Relaxed structures: bilayer LiTa2S4

The layers stand free in vacuum.

One layer alone (1 Li, 4 S and 2 Ta atoms), relaxed in r2SCAN+rVV10:
7
Lattice="3.3392 0 0 -1.6696 2.8918 0 0 0 37.8" pbc="T T F"
S 0 1.928 20.37
Ta 0 0 21.89
S 0 1.928 23.475
Li 0 0 25.121
S 1.67 0.964 26.767
Ta 0 0 28.353
S 1.67 0.964 29.872
